Relaxed structures from a DFT study of the aqueous equilibrium [Fe(CN)4(H2O)2]²⁻ + CN⁻ ⇌ [Fe(CN)5(H2O)]³⁻ + H2O; ligand, in any protonation state: cyanide

They can include metastable forms and fragments. Learned potentials proposed many of the starting structures.

A dissolved species (5 C, 1 Fe and 5 N atoms, charge -3, quintet), relaxed in B3LYP-D4 in a continuum of water:
11
pbc="F F F"
Fe 0.007 -0.008 0.008
C -1.393 -1.354 0.92
N -2.145 -2.099 1.422
C 2.149 -0.049 0.237
N 3.313 -0.08 0.369
C 0.212 -1.435 -1.753
N 0.3 -2.169 -2.666
C -0.848 1.487 -1.229
N -1.314 2.314 -1.918
C -0.109 1.344 1.836
N -0.173 2.047 2.774

A dissolved species (5 C, 1 Fe and 5 N atoms, charge -3, quintet), relaxed in B3LYP-D4 in a continuum of water:
11
pbc="F F F"
Fe 0.001 0.003 -0.003
C -1.545 -1.275 0.683
N -2.397 -1.984 1.068
C -0.507 1.389 -1.568
N -0.763 2.15 -2.42
C 0.647 -1.505 -1.582
N 0.993 -2.282 -2.391
C -0.534 1.593 1.536
N -0.81 2.417 2.326
C 1.929 -0.204 0.928
N 2.987 -0.303 1.422

A dissolved species (5 C, 1 Fe and 5 N atoms, charge -3, quintet), relaxed in B3LYP-D4 in a continuum of water:
11
pbc="F F F"
Fe 0.008 0.03 -0.003
C 0.929 3.157 -0.161
N 0.601 2.031 -0.101
C -1.585 -0.79 -1.167
N -2.461 -1.224 -1.814
C 1.492 -0.413 -1.649
N 2.247 -0.697 -2.503
C 0.938 -1.403 1.279
N 1.46 -2.174 1.991
C -1.434 0.615 1.636
N -2.195 0.867 2.493

A dissolved species (5 C, 1 Fe and 5 N atoms, charge -3, quintet), relaxed in B3LYP-D4 in a continuum of water:
11
pbc="F F F"
Fe -0.005 0.009 -0.018
C 0.552 -0.907 3.22
N 0.364 -0.591 2.105
C -1.33 -1.628 -0.26
N -2.048 -2.544 -0.403
C -0.875 1.83 0.677
N -1.33 2.843 1.048
C -0.263 0.648 -2.158
N -0.413 0.982 -3.273
C 2.102 -0.255 -0.366
N 3.247 -0.386 -0.572

A dissolved species (5 C, 1 Fe, 2 H, 5 N and 1 O atoms, charge -3, quintet), relaxed in B3LYP-D4 in a continuum of water:
14
pbc="F F F"
Fe 0.078 0.132 -0.343
C -1.702 1.492 -0.373
N -2.62 2.223 -0.378
C -1.119 -1.438 -1.389
N -1.724 -2.279 -1.94
C 1.652 -1.401 0.102
N 2.46 -2.22 0.331
C 1.017 0.926 -2.124
N 1.529 1.353 -3.09
C 1.078 1.532 1.093
N 1.579 2.278 1.848
O -1.008 -0.812 1.796
H -0.487 -1.608 1.99
H -0.732 -0.178 2.476

A dissolved species (5 C, 1 Fe and 5 N atoms, charge -3, quintet), relaxed in B3LYP-D4 in a continuum of water:
11
pbc="F F F"
Fe -0.006 -0.004 0.011
C -1.877 0.94 0.499
N -2.897 1.45 0.769
C -1.148 -1.631 -1.093
N -1.735 -2.473 -1.665
C 1.004 -1.53 1.145
N 1.547 -2.361 1.766
C 0.938 0.639 -1.774
N 1.46 0.995 -2.763
C 1.077 1.578 1.237
N 1.635 2.396 1.867

A dissolved species (5 C, 1 Fe, 2 H, 5 N and 1 O atoms, charge -3, singlet), relaxed in B3LYP-D4 in a continuum of water:
14
pbc="F F F"
Fe 0.055 -0.199 -0.015
C -0.581 -0.693 -1.793
N -0.966 -0.982 -2.867
C 0.342 -2.021 0.439
N 0.522 -3.151 0.721
C -1.776 -0.267 0.654
N -2.884 -0.29 1.051
C 1.872 -0.039 -0.708
N 2.967 0.07 -1.127
C 0.674 0.387 1.739
N 1.044 0.759 2.793
O -0.259 1.885 -0.55
H -1.199 2.099 -0.444
H 0.189 2.442 0.107

A dissolved species (5 C, 1 Fe and 5 N atoms, charge -3, singlet), relaxed in B3LYP-D4 in a continuum of water:
11
pbc="F F F"
Fe -0.018 -0.243 0.205
C -1.659 0.41 1.021
N -2.651 0.78 1.532
C 0.094 1.187 -0.999
N 0.163 2.086 -1.757
C 1.607 -1.087 -0.453
N 2.585 -1.619 -0.829
C 1.017 0.666 1.578
N 1.639 1.19 2.428
C -1.07 -1.342 -1.007
N -1.708 -2.027 -1.719

A dissolved species (5 C, 1 Fe, 2 H, 5 N and 1 O atoms, charge -3, singlet), relaxed in B3LYP-D4 in a continuum of water:
14
pbc="F F F"
Fe -0.076 -0.179 0.076
C 1.509 0.232 1.137
N 2.465 0.498 1.77
C -1.211 0.495 1.514
N -1.893 0.914 2.377
C 1.062 -0.757 -1.399
N 1.749 -1.088 -2.296
C -1.656 -0.503 -1.023
N -2.608 -0.69 -1.69
C -0.15 -1.943 0.777
N -0.194 -3.038 1.21
O -0.009 1.843 -0.724
H 0.456 1.827 -1.575
H 0.555 2.388 -0.153

A dissolved species with 12 outer waters (5 C, 1 Fe, 26 H, 5 N and 13 O atoms, charge -3, singlet), relaxed in B3LYP-D4 in a continuum of water:
50
pbc="F F F"
Fe 0.175 0.183 -1.282
C 0.419 -1.733 -1.141
N 0.57 -2.893 -1.027
C 1.646 0.314 -2.474
N 2.557 0.394 -3.212
C 1.339 0.435 0.232
N 2.032 0.588 1.172
C -0.12 2.099 -1.367
N -0.325 3.256 -1.365
C -1.046 -0.075 -2.765
N -1.827 -0.237 -3.628
O -1.475 0.024 0.101
H -2.322 -0.156 -0.372
H -1.612 0.896 0.554
O -1.733 2.444 1.342
H -1.015 2.35 2.018
H -1.32 2.939 0.612
O -3.783 -0.522 -1.332
H -4.408 0.219 -1.296
H -3.327 -0.421 -2.191
O 1.963 -1.582 3.13
H 2.08 -0.881 2.455
H 1.477 -2.299 2.653
O 3.964 1.549 3.006
H 3.299 1.213 2.361
H 3.431 1.899 3.736
O -0.861 5.975 -1.205
H -1.509 6.07 -0.492
H -0.681 5.001 -1.253
O 0.358 -3.449 1.854
H -0.437 -2.885 2.023
H 0.507 -3.345 0.892
O 0.32 2.037 3.121
H 0.958 1.686 2.467
H 0.09 1.24 3.652
O -0.174 -0.411 4.326
H 0.653 -0.869 4.015
H -0.241 -0.588 5.276
O -1.698 -1.667 2.319
H -1.276 -1.185 3.062
H -1.597 -1.073 1.539
O 0.893 -5.668 -1.141
H 0.777 -4.687 -1.093
H 0.686 -5.981 -0.248
O 4.709 0.535 -4.932
H 5.472 0.781 -4.388
H 3.947 0.49 -4.294
O -3.815 -0.639 -5.537
H -3.113 -0.499 -4.852
H -4.608 -0.87 -5.03

A dissolved species with 12 outer waters (5 C, 1 Fe, 26 H, 5 N and 13 O atoms, charge -3, singlet), relaxed in B3LYP-D4 in a continuum of water:
50
pbc="F F F"
Fe 0.422 0.23 -0.593
C 0.135 -1.649 -0.223
N -0.08 -2.78 0.018
C 1.829 -0.183 -1.797
N 2.701 -0.442 -2.54
C 1.664 0.341 0.883
N 2.408 0.412 1.792
C 0.64 2.127 -0.917
N 0.732 3.29 -1.063
C -0.889 0.12 -2.017
N -1.723 0.031 -2.84
O -1.154 0.662 0.808
H -2.03 0.41 0.426
H -1.215 1.625 1.014
O -3.493 -0.331 -0.25
H -3.325 -1.211 0.168
H -3.133 -0.403 -1.152
O 2.802 -1.097 4.109
H 3.517 -1.722 3.916
H 2.712 -0.555 3.285
O -3.808 -0.239 -4.601
H -4.173 -1.127 -4.467
H -3.053 -0.167 -3.956
O 0.419 -4.423 2.286
H 0.245 -3.908 1.466
H 0.418 -3.744 2.994
O 0.787 6.072 -1.126
H 0.51 6.349 -0.241
H 0.77 5.083 -1.095
O -2.891 0.092 -7.181
H -3.218 -0.016 -6.254
H -2.85 1.05 -7.316
O -2.802 -2.625 1.159
H -1.974 -2.842 0.683
H -2.472 -2.087 1.921
O 4.503 1.961 2.905
H 3.773 1.415 2.528
H 4.75 1.497 3.719
O 4.795 -1.095 -4.21
H 5.528 -0.513 -3.962
H 4.051 -0.841 -3.601
O -1.699 -0.932 3.052
H -0.913 -1.379 3.44
H -1.361 -0.339 2.346
O 0.399 -2.358 4.2
H 1.287 -1.914 4.211
H 0.214 -2.595 5.122
O -1.164 3.383 1.314
H -2.01 3.799 1.088
H -0.582 3.57 0.551
